Relaxed structures from a DFT study of Si on Al's site at the 1/2⟨110⟩ edge dislocation in Al (Fm-3m)

They can include metastable forms and reference structures, such as a clean host or a free molecule. Learned potentials proposed many of the starting structures, and made any amorphous part.

The defect in the dipole's cell (Al743Si), relaxed in PBEsol with the first 502 atoms held:
744
Lattice="44.2214 0 0 0.0733 27.8419 2.4589 0 0 9.8355" pbc="T T T"
Al 5.705 1.381 0.748
Al 17.616 1.38 0.744
Al 8.663 1.494 0.717
Al 11.652 1.538 0.703
Al 14.649 1.497 0.713
Al 26.454 0.918 0.82
Al 23.516 1.069 0.798
Al 2.763 1.239 0.775
Al 20.571 1.227 0.774
Al 23.913 7.932 0.781
Al 21.132 8.079 0.795
Al 18.395 8.247 0.841
Al 4.997 8.258 0.827
Al 7.69 8.405 0.917
Al 15.707 8.394 0.939
Al 10.361 8.413 1.019
Al 13.035 8.398 1.031
Al 7.086 3.719 1.524
Al 16.238 3.718 1.517
Al 10.112 3.793 1.476
Al 13.195 3.79 1.47
Al 25.085 3.265 1.61
Al 22.164 3.411 1.589
Al 4.118 3.578 1.564
Al 19.221 3.568 1.561
Al 25.406 10.202 1.598
Al 22.637 10.352 1.61
Al 3.505 10.539 1.625
Al 19.889 10.521 1.634
Al 28.343 17.11 1.567
Al 25.61 17.272 1.602
Al 22.864 17.443 1.628
Al 0.529 17.454 1.637
Al 3.306 17.599 1.646
Al 20.097 17.596 1.641
Al 6.101 17.719 1.649
Al 17.312 17.719 1.646
Al 8.904 17.8 1.65
Al 11.71 17.828 1.65
Al 14.514 17.8 1.649
Al 6.241 10.697 1.658
Al 17.155 10.689 1.668
Al 8.977 10.79 1.696
Al 11.7 10.8 1.716
Al 14.421 10.78 1.704
Al 11.655 6.036 2.095
Al 8.524 6.027 2.199
Al 14.783 6.018 2.173
Al 32.456 19.421 2.204
Al 35.13 19.397 2.23
Al 5.454 5.922 2.335
Al 17.883 5.912 2.322
Al 29.784 19.413 2.287
Al 37.802 19.424 2.337
Al 23.745 5.62 2.411
Al 20.845 5.761 2.386
Al 24.095 12.63 2.425
Al 21.346 12.799 2.448
Al 27.1 19.546 2.389
Al 40.5 19.578 2.42
Al 24.37 19.717 2.442
Al 1.468 26.739 2.443
Al 22.008 26.727 2.445
Al 4.394 26.88 2.424
Al 19.069 26.879 2.423
Al 7.321 27.003 2.404
Al 16.133 27.007 2.401
Al 4.802 12.976 2.467
Al 18.598 12.964 2.473
Al 7.563 13.094 2.491
Al 10.326 13.146 2.512
Al 13.083 13.143 2.515
Al 15.841 13.085 2.497
Al 43.249 19.729 2.456
Al 1.818 19.867 2.466
Al 21.592 19.866 2.459
Al 4.633 19.992 2.464
Al 18.784 19.995 2.46
Al 7.463 20.091 2.46
Al 10.297 20.148 2.455
Al 13.13 20.15 2.454
Al 15.961 20.096 2.456
Al 27.911 26.417 2.5
Al 24.955 26.569 2.469
Al 22.045 1.147 3.245
Al 4.233 1.311 3.221
Al 19.095 1.305 3.219
Al 7.181 1.444 3.191
Al 16.135 1.446 3.186
Al 10.153 1.526 3.166
Al 13.155 1.528 3.164
Al 22.517 8.003 3.244
Al 25.527 14.91 3.235
Al 24.986 0.992 3.268
Al 19.757 8.16 3.271
Al 6.349 8.34 3.325
Al 17.047 8.333 3.343
Al 22.78 15.08 3.26
Al 20.027 15.244 3.281
Al 3.373 15.255 3.282
Al 6.145 15.385 3.292
Al 17.263 15.379 3.293
Al 8.927 15.467 3.3
Al 11.709 15.494 3.305
Al 14.488 15.464 3.302
Al 26.151 21.96 3.344
Al 41.551 21.98 3.324
Al 0.233 22.114 3.297
Al 23.22 22.108 3.301
Al 3.112 22.243 3.283
Al 20.329 22.245 3.282
Al 5.983 22.359 3.272
Al 8.851 22.444 3.263
Al 14.583 22.448 3.261
Al 17.453 22.364 3.269
Al 11.717 22.477 3.258
Al 9.027 8.428 3.433
Al 38.572 21.845 3.403
Al 11.697 8.394 3.499
Al 14.37 8.41 3.452
Al 29.195 21.825 3.464
Al 32.335 21.783 3.596
Al 35.453 21.777 3.557
Al 11.652 3.796 3.923
Al 20.697 3.488 4.035
Al 17.735 3.647 4
Al 5.596 3.651 4.005
Al 8.59 3.769 3.958
Al 14.726 3.768 3.95
Al 29.711 17.058 4.007
Al 26.977 17.185 4.044
Al 23.627 3.337 4.059
Al 24.019 10.274 4.062
Al 21.261 10.434 4.079
Al 4.874 10.62 4.099
Al 18.521 10.609 4.109
Al 15.787 10.747 4.146
Al 7.609 10.757 4.136
Al 24.239 17.359 4.075
Al 43.371 17.377 4.088
Al 1.915 17.529 4.102
Al 21.483 17.522 4.095
Al 4.702 17.663 4.107
Al 18.706 17.662 4.103
Al 7.502 17.765 4.108
Al 10.307 17.821 4.109
Al 13.113 17.821 4.108
Al 15.914 17.766 4.107
Al 39.931 24.183 4.148
Al 24.828 24.307 4.126
Al 42.873 24.327 4.119
Al 1.567 24.467 4.101
Al 21.895 24.46 4.102
Al 4.472 24.598 4.084
Al 18.979 24.6 4.082
Al 7.372 24.71 4.068
Al 16.072 24.715 4.065
Al 10.271 24.779 4.057
Al 13.17 24.782 4.056
Al 10.341 10.801 4.169
Al 13.059 10.794 4.173
Al 30.812 24.04 4.214
Al 33.891 24.019 4.233
Al 27.795 24.149 4.164
Al 36.945 24.056 4.194
Al 10.096 6.039 4.586
Al 13.213 6.032 4.57
Al 6.968 5.985 4.738
Al 16.353 5.978 4.715
Al 31.12 19.407 4.694
Al 33.794 19.418 4.661
Al 36.464 19.389 4.739
Al 19.376 5.836 4.822
Al 3.973 5.853 4.828
Al 28.445 19.463 4.802
Al 39.144 19.496 4.844
Al 11.724 27.094 4.846
Al 25.187 5.554 4.878
Al 22.299 5.689 4.859
Al 25.473 12.552 4.875
Al 22.72 12.714 4.894
Al 3.424 12.899 4.914
Al 19.973 12.884 4.919
Al 6.181 13.042 4.938
Al 17.221 13.032 4.944
Al 25.742 19.634 4.881
Al 41.868 19.656 4.902
Al 0.419 19.799 4.922
Al 22.986 19.793 4.912
Al 3.223 19.931 4.925
Al 20.191 19.933 4.919
Al 6.047 20.046 4.921
Al 17.374 20.05 4.917
Al 8.88 20.126 4.916
Al 14.546 20.129 4.914
Al 11.713 20.156 4.913
Al 26.432 26.49 4.943
Al 23.481 26.648 4.915
Al 44.226 26.667 4.911
Al 2.931 26.811 4.892
Al 20.538 26.804 4.893
Al 5.857 26.946 4.872
Al 17.601 26.947 4.871
Al 8.787 27.05 4.854
Al 14.664 27.054 4.852
Al 8.945 13.128 4.961
Al 14.462 13.121 4.967
Al 11.705 13.151 4.976
Al 29.393 26.355 4.975
Al 8.663 1.494 5.635
Al 11.652 1.538 5.621
Al 14.649 1.497 5.631
Al 26.454 0.919 5.738
Al 23.516 1.069 5.716
Al 2.763 1.239 5.692
Al 20.571 1.227 5.692
Al 5.705 1.381 5.666
Al 17.616 1.38 5.662
Al 23.913 7.932 5.698
Al 21.132 8.079 5.712
Al 4.997 8.258 5.745
Al 26.903 14.833 5.681
Al 24.154 14.994 5.707
Al 1.99 15.178 5.734
Al 21.405 15.164 5.73
Al 4.758 15.325 5.746
Al 18.647 15.317 5.747
Al 1.674 22.179 5.749
Al 21.772 22.178 5.749
Al 4.548 22.304 5.736
Al 18.89 22.308 5.734
Al 7.418 22.407 5.726
Al 16.018 22.412 5.723
Al 10.284 22.468 5.719
Al 13.15 22.47 5.718
Al 18.395 8.247 5.759
Al 7.69 8.405 5.835
Al 7.536 15.433 5.756
Al 15.876 15.428 5.757
Al 10.318 15.488 5.762
Al 13.099 15.486 5.763
Al 27.652 21.885 5.85
Al 40.076 21.911 5.812
Al 24.678 22.036 5.776
Al 43.008 22.048 5.767
Al 10.361 8.413 5.937
Al 13.035 8.397 5.948
Al 15.707 8.394 5.856
Al 37.025 21.797 5.938
Al 30.769 21.792 6.005
Al 33.892 21.778 6.059
Al 7.086 3.719 6.442
Al 16.238 3.718 6.435
Al 10.112 3.792 6.393
Al 13.195 3.789 6.388
Al 25.085 3.265 6.528
Al 22.164 3.411 6.507
Al 4.118 3.578 6.481
Al 19.221 3.568 6.479
Al 25.406 10.202 6.516
Al 22.637 10.352 6.528
Al 3.505 10.539 6.543
Al 28.343 17.11 6.485
Al 25.61 17.272 6.52
Al 22.864 17.443 6.545
Al 20.435 24.532 6.55
Al 5.922 24.658 6.534
Al 17.525 24.662 6.532
Al 8.822 24.752 6.52
Al 11.72 24.79 6.514
Al 14.621 24.756 6.518
Al 19.889 10.521 6.552
Al 6.241 10.697 6.576
Al 17.155 10.689 6.586
Al 8.977 10.79 6.614
Al 11.7 10.8 6.634
Al 14.421 10.78 6.622
Al 0.529 17.454 6.555
Al 3.306 17.599 6.564
Al 20.097 17.596 6.559
Al 6.101 17.719 6.567
Al 17.312 17.719 6.564
Al 8.904 17.8 6.567
Al 11.71 17.828 6.567
Al 14.514 17.8 6.566
Al 29.296 24.082 6.648
Al 38.444 24.113 6.628
Al 26.307 24.227 6.601
Al 41.407 24.255 6.591
Al 0.112 24.398 6.568
Al 23.359 24.385 6.572
Al 3.02 24.534 6.551
Al 32.348 24.023 6.691
Al 35.428 24.026 6.677
Al 11.655 6.036 7.013
Al 8.525 6.027 7.116
Al 14.782 6.018 7.09
Al 32.456 19.421 7.122
Al 35.13 19.397 7.148
Al 17.883 5.912 7.24
Al 29.784 19.413 7.205
Al 23.745 5.62 7.328
Al 20.845 5.761 7.304
Al 5.454 5.922 7.253
Al 24.095 12.63 7.343
Al 37.801 19.424 7.254
Al 27.1 19.546 7.307
Al 40.499 19.578 7.338
Al 4.394 26.88 7.342
Al 19.069 26.879 7.341
Al 7.321 27.003 7.321
Al 16.133 27.007 7.319
Al 10.255 27.081 7.307
Al 13.195 27.084 7.307
Al 21.346 12.799 7.365
Al 4.802 12.976 7.385
Al 18.598 12.964 7.391
Al 7.563 13.094 7.408
Al 10.326 13.146 7.43
Al 13.083 13.143 7.433
Al 15.841 13.085 7.415
Al 24.37 19.717 7.36
Al 43.249 19.729 7.374
Al 1.818 19.867 7.383
Al 21.592 19.866 7.376
Al 4.633 19.992 7.382
Al 18.784 19.995 7.377
Al 7.463 20.091 7.377
Al 10.297 20.148 7.373
Al 13.13 20.15 7.372
Al 15.961 20.096 7.374
Al 27.911 26.417 7.418
Al 24.955 26.569 7.387
Al 1.468 26.739 7.361
Al 22.008 26.727 7.363
Al 4.233 1.311 8.139
Al 19.095 1.305 8.136
Al 7.181 1.444 8.108
Al 16.135 1.446 8.104
Al 10.153 1.526 8.083
Al 13.154 1.528 8.081
Al 24.986 0.992 8.185
Al 22.045 1.147 8.163
Al 22.518 8.003 8.161
Al 19.757 8.159 8.188
Al 6.349 8.34 8.242
Al 25.527 14.91 8.153
Al 22.78 15.08 8.178
Al 20.027 15.244 8.198
Al 3.373 15.255 8.199
Al 6.145 15.385 8.21
Al 17.263 15.379 8.211
Al 8.927 15.467 8.218
Al 11.709 15.494 8.223
Al 14.488 15.464 8.22
Al 41.551 21.98 8.242
Al 0.233 22.114 8.215
Al 23.22 22.108 8.219
Al 3.112 22.243 8.201
Al 20.329 22.245 8.2
Al 5.983 22.359 8.19
Al 8.851 22.444 8.18
Al 14.583 22.448 8.178
Al 17.453 22.364 8.187
Al 11.717 22.477 8.176
Al 17.047 8.334 8.26
Al 38.571 21.845 8.321
Al 26.151 21.96 8.262
Al 9.026 8.428 8.35
Al 11.697 8.394 8.416
Al 14.37 8.41 8.369
Al 29.195 21.825 8.382
Al 32.335 21.783 8.514
Al 35.454 21.777 8.475
Al 11.652 3.796 8.841
Al 17.735 3.647 8.917
Al 5.597 3.651 8.922
Al 8.59 3.769 8.875
Al 14.726 3.768 8.867
Al 29.711 17.058 8.924
Al 23.627 3.337 8.976
Al 20.697 3.488 8.953
Al 24.019 10.274 8.979
Al 21.261 10.434 8.996
Al 4.874 10.62 9.017
Al 18.522 10.609 9.026
Al 26.977 17.185 8.961
Al 24.239 17.359 8.993
Al 43.371 17.377 9.005
Al 1.915 17.529 9.019
Al 21.483 17.522 9.012
Al 4.702 17.663 9.024
Al 18.706 17.662 9.021
Al 7.502 17.765 9.025
Al 10.307 17.821 9.026
Al 13.113 17.821 9.025
Al 15.914 17.766 9.024
Al 24.828 24.307 9.044
Al 42.874 24.327 9.037
Al 1.567 24.467 9.018
Al 21.895 24.46 9.019
Al 4.472 24.598 9.001
Al 18.979 24.6 8.999
Al 7.372 24.71 8.985
Al 16.072 24.715 8.983
Al 10.271 24.779 8.975
Al 13.17 24.782 8.974
Al 15.787 10.747 9.063
Al 7.609 10.757 9.053
Al 10.341 10.801 9.086
Al 13.059 10.794 9.09
Al 30.812 24.04 9.132
Al 27.795 24.149 9.081
Al 36.945 24.057 9.111
Al 39.931 24.182 9.066
Al 33.891 24.019 9.151
Al 10.095 6.039 9.503
Al 13.213 6.032 9.488
Al 16.352 5.978 9.631
Al 31.12 19.407 9.612
Al 33.794 19.418 9.578
Al 19.376 5.836 9.739
Al 3.973 5.853 9.745
Al 6.968 5.985 9.654
Al 36.464 19.389 9.656
Al 28.445 19.463 9.719
Al 25.187 5.554 9.795
Al 22.299 5.689 9.777
Al 25.473 12.552 9.792
Al 22.72 12.714 9.812
Al 3.424 12.899 9.832
Al 19.973 12.884 9.837
Al 39.145 19.496 9.761
Al 25.742 19.634 9.798
Al 41.868 19.656 9.819
Al 0.419 19.799 9.839
Al 22.986 19.793 9.829
Al 3.223 19.932 9.842
Al 20.191 19.933 9.836
Al 6.047 20.046 9.838
Al 17.374 20.05 9.834
Al 8.88 20.126 9.833
Al 14.546 20.129 9.831
Al 11.713 20.156 9.83
Al 23.481 26.648 9.833
Al 44.226 26.667 9.828
Al 2.931 26.811 9.81
Al 20.538 26.804 9.81
Al 5.857 26.946 9.79
Al 17.601 26.948 9.788
Al 8.787 27.05 9.771
Al 11.724 27.094 9.764
Al 14.664 27.054 9.77
Al 6.181 13.042 9.855
Al 17.221 13.032 9.861
Al 8.945 13.128 9.878
Al 14.462 13.122 9.884
Al 11.705 13.151 9.893
Al 29.393 26.355 9.893
Al 26.432 26.49 9.86
Al 26.903 14.833 10.599
Al 24.154 14.994 10.624
Al 21.405 15.164 10.648
Al 7.418 22.407 10.643
Al 16.018 22.412 10.64
Al 10.284 22.468 10.636
Al 13.15 22.47 10.635
Al 1.99 15.178 10.651
Al 4.758 15.325 10.664
Al 18.647 15.317 10.664
Al 7.536 15.433 10.673
Al 15.876 15.428 10.674
Al 10.318 15.488 10.68
Al 13.099 15.486 10.681
Al 40.076 21.911 10.729
Al 24.677 22.036 10.693
Al 43.008 22.048 10.684
Al 1.674 22.179 10.666
Al 21.772 22.178 10.667
Al 4.548 22.304 10.654
Al 18.89 22.308 10.651
Al 27.652 21.885 10.767
Al 30.769 21.792 10.922
Al 37.025 21.797 10.855
Al 33.892 21.778 10.976
Al 17.525 24.662 11.449
Al 8.822 24.751 11.437
Al 11.72 24.79 11.431
Al 14.621 24.756 11.435
Al 38.444 24.113 11.545
Al 26.307 24.227 11.519
Al 41.407 24.255 11.508
Al 0.112 24.398 11.485
Al 23.359 24.385 11.489
Al 3.02 24.534 11.468
Al 20.435 24.532 11.468
Al 5.922 24.658 11.452
Al 32.348 24.023 11.608
Al 35.428 24.026 11.594
Al 29.296 24.082 11.565
Al 10.255 27.081 12.225
Al 13.195 27.084 12.224
Al 35.271 0.742 0.848
Al 29.392 0.795 0.841
Al 38.2 0.828 0.833
Al 41.125 0.955 0.815
Al 44.053 1.094 0.795
Al 29.553 7.71 0.785
Al 32.387 7.662 0.788
Al 35.226 7.673 0.8
Al 38.038 7.736 0.792
Al 26.725 7.806 0.781
Al 40.87 7.837 0.775
Al 43.685 7.965 0.775
Al 2.252 8.104 0.787
Al 32.333 0.729 0.852
Al 31.077 17.029 1.533
Al 33.796 17.013 1.524
Al 36.521 17.031 1.548
Al 33.805 3.033 1.645
Al 27.996 3.14 1.628
Al 30.901 3.053 1.641
Al 36.697 3.078 1.638
Al 39.59 3.179 1.623
Al 42.496 3.299 1.605
Al 1.186 3.436 1.587
Al 30.996 10.007 1.592
Al 33.803 9.984 1.591
Al 36.603 10.01 1.6
Al 28.196 10.083 1.593
Al 39.4 10.106 1.592
Al 42.195 10.232 1.595
Al 0.75 10.38 1.604
Al 39.256 17.135 1.586
Al 41.994 17.296 1.618
Al 32.369 5.345 2.441
Al 29.501 5.394 2.437
Al 35.241 5.367 2.445
Al 38.084 5.439 2.438
Al 26.626 5.493 2.426
Al 40.962 5.529 2.42
Al 43.838 5.653 2.408
Al 2.511 5.785 2.388
Al 32.408 12.323 2.394
Al 35.188 12.328 2.396
Al 29.628 12.376 2.399
Al 37.967 12.391 2.403
Al 26.856 12.482 2.409
Al 40.743 12.505 2.413
Al 43.51 12.656 2.426
Al 2.046 12.818 2.445
Al 30.882 26.309 2.529
Al 33.882 26.279 2.536
Al 36.865 26.334 2.518
Al 39.819 26.452 2.488
Al 42.759 26.596 2.463
Al 1.296 1.166 3.244
Al 30.974 7.679 3.244
Al 33.817 7.66 3.245
Si 36.631 7.697 3.241
Al 28.139 7.753 3.241
Al 39.443 7.782 3.234
Al 25.318 7.866 3.238
Al 42.275 7.899 3.233
Al 0.861 8.033 3.237
Al 31.041 14.685 3.189
Al 33.797 14.662 3.182
Al 36.557 14.696 3.199
Al 28.281 14.767 3.21
Al 39.319 14.787 3.223
Al 42.075 14.935 3.246
Al 33.802 0.725 3.312
Al 30.862 0.753 3.307
Al 36.737 0.776 3.302
Al 27.924 0.852 3.29
Al 39.663 0.888 3.284
Al 42.589 1.024 3.263
Al 3.63 8.178 3.26
Al 0.61 15.098 3.267
Al 2.649 3.506 4.036
Al 32.399 9.987 4.05
Al 35.211 9.98 4.042
Al 37.997 10.047 4.044
Al 32.438 17.019 3.983
Al 35.156 17.015 3.992
Al 37.889 17.071 4.027
Al 32.353 3.033 4.102
Al 35.251 3.046 4.1
Al 29.449 3.09 4.095
Al 38.143 3.123 4.088
Al 26.542 3.199 4.078
Al 41.044 3.236 4.071
Al 43.951 3.367 4.056
Al 29.596 10.039 4.051
Al 26.799 10.138 4.054
Al 40.8 10.165 4.051
Al 43.585 10.304 4.057
Al 2.129 10.457 4.072
Al 40.624 17.216 4.062
Al 33.805 5.343 4.897
Al 28.064 5.438 4.89
Al 30.935 5.362 4.897
Al 36.663 5.394 4.885
Al 39.524 5.474 4.883
Al 42.399 5.589 4.872
Al 1.061 5.718 4.858
Al 31.018 12.342 4.854
Al 33.799 12.314 4.852
Al 28.241 12.422 4.863
Al 36.577 12.351 4.857
Al 39.354 12.439 4.865
Al 42.127 12.577 4.877
Al 0.668 12.736 4.894
Al 41.29 26.523 4.933
Al 32.379 26.283 4.995
Al 35.378 26.295 4.989
Al 38.344 26.386 4.962
Al 32.42 14.667 5.641
Al 35.176 14.67 5.648
Al 41.126 0.953 5.732
Al 44.053 1.095 5.713
Al 29.553 7.71 5.701
Al 32.386 7.663 5.703
Al 35.224 7.671 5.689
Al 38.036 7.734 5.681
Al 26.725 7.806 5.698
Al 40.869 7.839 5.691
Al 43.685 7.965 5.692
Al 2.252 8.104 5.704
Al 29.661 14.719 5.657
Al 37.938 14.73 5.671
Al 40.698 14.857 5.693
Al 43.453 15.016 5.716
Al 32.332 0.728 5.77
Al 35.271 0.743 5.767
Al 29.392 0.795 5.759
Al 38.2 0.829 5.752
Al 31.077 17.029 6.45
Al 33.797 17.014 6.442
Al 27.996 3.139 6.546
Al 39.594 3.174 6.538
Al 42.495 3.3 6.521
Al 1.186 3.435 6.505
Al 30.994 10.008 6.51
Al 33.8 9.985 6.507
Al 36.603 10.02 6.502
Al 28.195 10.083 6.511
Al 39.402 10.107 6.507
Al 42.197 10.233 6.512
Al 0.75 10.379 6.522
Al 36.521 17.03 6.467
Al 39.256 17.136 6.504
Al 41.994 17.296 6.536
Al 33.802 3.029 6.561
Al 30.902 3.053 6.558
Al 36.698 3.08 6.552
Al 38.094 5.423 7.348
Al 26.627 5.493 7.343
Al 40.963 5.528 7.337
Al 43.84 5.652 7.325
Al 2.51 5.785 7.306
Al 32.407 12.325 7.312
Al 35.187 12.329 7.313
Al 29.628 12.376 7.318
Al 37.967 12.391 7.321
Al 26.856 12.481 7.327
Al 40.743 12.506 7.33
Al 43.509 12.656 7.343
Al 32.369 5.344 7.358
Al 29.499 5.394 7.354
Al 35.233 5.355 7.356
Al 2.046 12.818 7.362
Al 30.881 26.309 7.447
Al 36.865 26.333 7.437
Al 39.818 26.452 7.406
Al 42.76 26.595 7.38
Al 33.882 26.279 7.454
Al 42.28 7.899 8.15
Al 31.04 14.686 8.106
Al 33.797 14.662 8.101
Al 36.557 14.693 8.118
Al 28.281 14.768 8.128
Al 39.319 14.787 8.141
Al 33.802 0.725 8.228
Al 30.861 0.753 8.225
Al 36.736 0.778 8.218
Al 27.923 0.852 8.208
Al 39.663 0.888 8.2
Al 42.59 1.023 8.181
Al 1.297 1.166 8.162
Al 30.969 7.68 8.162
Al 33.805 7.66 8.163
Al 36.631 7.697 8.159
Al 28.138 7.752 8.159
Al 39.455 7.782 8.152
Al 25.317 7.866 8.156
Al 0.862 8.033 8.155
Al 3.631 8.179 8.178
Al 42.076 14.935 8.164
Al 0.611 15.098 8.184
Al 32.438 17.018 8.901
Al 35.156 17.014 8.91
Al 37.889 17.071 8.944
Al 32.353 3.032 9.021
Al 35.25 3.045 9.018
Al 29.449 3.089 9.012
Al 38.145 3.12 9.006
Al 26.542 3.199 8.996
Al 41.044 3.234 8.99
Al 43.951 3.366 8.973
Al 2.649 3.506 8.954
Al 29.594 10.039 8.969
Al 32.398 9.989 8.968
Al 35.203 9.996 8.968
Al 26.8 10.137 8.972
Al 38.002 10.059 8.967
Al 40.8 10.166 8.969
Al 43.586 10.304 8.975
Al 2.13 10.458 8.989
Al 40.623 17.214 8.98
Al 33.802 5.343 9.819
Al 28.064 5.439 9.808
Al 30.933 5.361 9.815
Al 36.664 5.384 9.817
Al 39.528 5.473 9.804
Al 42.402 5.588 9.789
Al 1.061 5.718 9.776
Al 31.018 12.342 9.774
Al 33.797 12.32 9.771
Al 36.577 12.349 9.778
Al 28.241 12.422 9.78
Al 39.356 12.443 9.785
Al 42.127 12.578 9.795
Al 0.668 12.737 9.811
Al 32.38 26.284 9.913
Al 35.378 26.296 9.907
Al 38.344 26.387 9.88
Al 41.291 26.523 9.851
Al 29.661 14.719 10.575
Al 32.419 14.668 10.559
Al 35.176 14.669 10.565
Al 37.938 14.731 10.587
Al 40.698 14.857 10.611
Al 43.453 15.016 10.633
